Relaxed structures: Hf5TaRu6

One point defect at a time was put into Hf5TaRu6: Ru-on-Hf antisite (site 2 of 3); Hf vacancy (site 3 of 3). The perfect cell has 24 atoms. Its lattice was held, and the atoms relaxed.

A neutral Ru-on-Hf antisite (site 2 of 3) in Hf5TaRu6 (Immm), 24-atom cell, relaxed in r2SCAN:
24
Lattice="-4.5498 -6.4286 0 -4.5498 6.4286 0 2.2749 -3.2143 -6.8226" pbc="T T T"
Ru -4.549 -4.815 -6.753
Hf -2.275 -3.214 -6.751
Ru -0.001 -1.613 -6.753
Ru -2.277 -4.844 -4.561
Ru -6.828 -1.563 -4.635
Ru -2.272 -1.584 -4.561
Hf -4.55 0 -4.65
Ru -2.271 1.563 -4.635
Hf 0 0 -4.549
Hf -4.647 -3.198 -4.432
Hf 0.097 -3.231 -4.432
Hf -2.275 -3.214 -2.266
Hf -6.804 -0.159 -2.283
Hf -2.296 0.159 -2.283
Ru -4.499 -4.84 -2.242
Ru -4.494 -1.579 -2.245
Ru -0.051 -1.589 -2.242
Ru -4.606 1.579 -2.245
Ru -2.275 3.214 -2.217
Ta -4.674 -3.2 -0.137
Ta -4.426 3.2 -0.137
Ru -2.279 -1.621 -0.018
Hf 0 0 -0.005
Ru -6.821 1.621 -0.018

A neutral Ru-on-Hf antisite (site 2 of 3) in Hf5TaRu6 (Immm), 24-atom cell, relaxed in PBEsol:
24
Lattice="-4.5194 -6.3902 0 -4.5194 6.3902 0 2.2597 -3.1951 -6.7802" pbc="T T T"
Ru -4.518 -4.777 -6.707
Hf -2.26 -3.195 -6.71
Ru -0.001 -1.614 -6.707
Ru -6.782 -1.557 -4.603
Hf -4.519 0 -4.623
Ru -2.257 1.557 -4.603
Ru -2.262 -4.816 -4.532
Ru -2.257 -1.574 -4.532
Hf 0 0 -4.522
Hf -4.614 -3.177 -4.403
Hf 0.094 -3.213 -4.403
Hf -2.26 -3.195 -2.251
Hf -6.76 -0.162 -2.268
Hf -2.279 0.162 -2.268
Ru -4.466 -4.813 -2.233
Ru -4.462 -1.565 -2.236
Ru -0.053 -1.577 -2.233
Ru -4.577 1.565 -2.236
Ru -2.26 3.195 -2.186
Ta -4.649 -3.181 -0.141
Ta -4.39 3.181 -0.141
Ru -2.264 -1.611 -0.02
Hf 0 0 -0.004
Ru -6.775 1.611 -0.02

A neutral Hf vacancy (site 3 of 3) in Hf5TaRu6 (Immm), 24-atom cell, relaxed in r2SCAN:
23
Lattice="-4.5498 -6.4286 0 -4.5498 6.4286 0 2.2749 -3.2143 -6.8226" pbc="T T T"
Ta -2.275 0 -6.814
Hf -2.177 -3.216 -6.73
Hf 2.177 -3.213 -6.73
Ru -2.343 -4.88 -4.581
Hf -4.55 -3.214 -4.551
Ru -2.341 -1.55 -4.585
Ru -6.757 -1.548 -4.581
Hf 0.018 -0.12 -4.55
Hf -4.567 0.12 -4.55
Ru -2.209 1.55 -4.585
Hf -2.181 -3.217 -2.368
Hf -2.368 3.217 -2.368
Hf -2.275 0 -2.283
Ru -4.547 -4.796 -2.236
Ru -4.552 -1.633 -2.236
Ru 0.004 -1.583 -2.176
Hf -6.825 0 -2.228
Ru -4.554 1.583 -2.176
Ru -2.281 -1.696 -0.061
Ru -2.269 1.696 -0.061
Ta -4.55 -3.214 -0.04
Ru -6.82 -1.643 -0.005
Ru -6.829 1.643 -0.005

A neutral Hf vacancy (site 3 of 3) in Hf5TaRu6 (Immm), 24-atom cell, relaxed in PBEsol:
23
Lattice="-4.5194 -6.3902 0 -4.5194 6.3902 0 2.2597 -3.1951 -6.7802" pbc="T T T"
Ta -2.26 0 -6.773
Hf -2.168 -3.197 -6.693
Hf 2.168 -3.193 -6.693
Ru -2.318 -4.845 -4.55
Ru -6.721 -1.545 -4.55
Ru -2.316 -1.548 -4.554
Ru -2.204 1.548 -4.554
Hf -4.519 -3.195 -4.524
Hf 0.015 -0.115 -4.521
Hf -4.535 0.115 -4.521
Hf -2.173 -3.198 -2.35
Hf -2.347 3.198 -2.35
Hf -2.26 0 -2.267
Ru -4.517 -4.769 -2.225
Ru -4.522 -1.621 -2.225
Ru 0.004 -1.579 -2.174
Hf -6.779 0 -2.219
Ru -4.523 1.579 -2.174
Ru -2.265 -1.677 -0.052
Ru -2.254 1.677 -0.052
Ta -4.519 -3.195 -0.034
Ru -6.775 -1.633 -0.004
Ru -6.783 1.633 -0.004
